Relaxed crystal structures

Sr3GaAlAs4 (C2), relaxed in r2SCAN+rVV10:
{"group": "C2", "cell": {"a": 13.501, "b": 10.463, "c": 6.794, "beta": 90.1}, "sites": [["Sr", "4c", 0.1241, 0.12, 0.2895], ["Sr", "4c", 0.879, 0.863, 0.2156], ["Sr", "2a", 0, 0.3903, 0], ["Sr", "2b", 0, 0.5885, 0.5], ["Al", "4c", 0.2943, 0.1153, 0.8308], ["Ga", "4c", 0.7036, 0.8708, 0.6667], ["As", "4c", 0.1156, 0.1664, 0.7743], ["As", "4c", 0.8832, 0.8159, 0.7266], ["As", "4c", 0.3435, 0.0756, 0.174], ["As", "4c", 0.6591, 0.9088, 0.3198]]}

Tl2GaAlTe4 (I-42m), relaxed in r2SCAN+rVV10:
{"group": "I-42m", "cell": {"a": 8.496, "c": 6.825}, "sites": [["Ga", "2a", 0, 0, 0], ["Al", "2b", 0, 0, 0.5], ["Tl", "4c", 0, 0.5, 0], ["Te", "8i", 0.1684, 0.1684, 0.2504]]}

Ga3AlAs4 (P63mc), relaxed in r2SCAN+rVV10:
{"group": "P6_3mc", "cell": {"a": 7.969, "c": 6.566}, "sites": [["Al", "2b", "1/3", "2/3", 0], ["Ga", "6c", 0.8336, 0.1664, 0.0004], ["As", "2b", "1/3", "2/3", 0.3741], ["As", "6c", 0.8334, 0.1666, 0.3742]]}

Ga3AlSbAs3 (P63mc), relaxed in r2SCAN+rVV10:
{"group": "P6_3mc", "cell": {"a": 8.134, "c": 6.701}, "sites": [["Al", "2b", "1/3", "2/3", 0.985], ["Ga", "6c", 0.8403, 0.1597, 0.0132], ["Sb", "2b", "1/3", "2/3", 0.3796], ["As", "6c", 0.8355, 0.1645, 0.3807]]}

Ga4AlAs5 (Cmc21), relaxed in r2SCAN+rVV10:
{"group": "Cmc2_1", "cell": {"a": 19.907, "b": 6.895, "c": 6.569}, "sites": [["Al", "4a", 0, 0.3335, 0], ["Ga", "8b", 0.2002, 0.3331, 0.0001], ["Ga", "8b", 0.3998, 0.3338, 0.0003], ["As", "4a", 0, 0.3327, 0.3737], ["As", "8b", 0.2, 0.3336, 0.3739], ["As", "8b", 0.3998, 0.3332, 0.3739]]}

Ga4AlAs5 (I-4), relaxed in r2SCAN+rVV10:
{"group": "I-4", "cell": {"a": 8.934, "c": 5.65}, "sites": [["Al", "2a", 0, 0, 0], ["Ga", "8g", 0.1997, 0.4, -0.0003], ["As", "2c", 0, 0.5, 0.25], ["As", "8g", 0.2, 0.9, 0.2504]]}

Ga4AlAs5 (Cmc21), relaxed in r2SCAN+rVV10:
{"group": "Cmc2_1", "cell": {"a": 19.94, "b": 6.906, "c": 13.092}, "sites": [["Al", "4a", 0, -0.0006, 0], ["Ga", "8b", 0.2002, 0.0004, 0.0001], ["Ga", "8b", 0.3997, 0, 0.0003], ["Al", "4a", 0, 0.3333, 0.25], ["Ga", "8b", 0.2002, 0.3336, 0.2496], ["Ga", "8b", 0.3998, 0.333, 0.2497], ["As", "4a", 0, 0, 0.1867], ["As", "8b", 0.2, 0.0003, 0.1866], ["As", "8b", 0.3999, -0.0002, 0.1868], ["As", "4a", 0, 0.3341, 0.4376], ["As", "8b", 0.2, 0.3329, 0.4374], ["As", "8b", 0.3999, 0.3333, 0.4375]]}
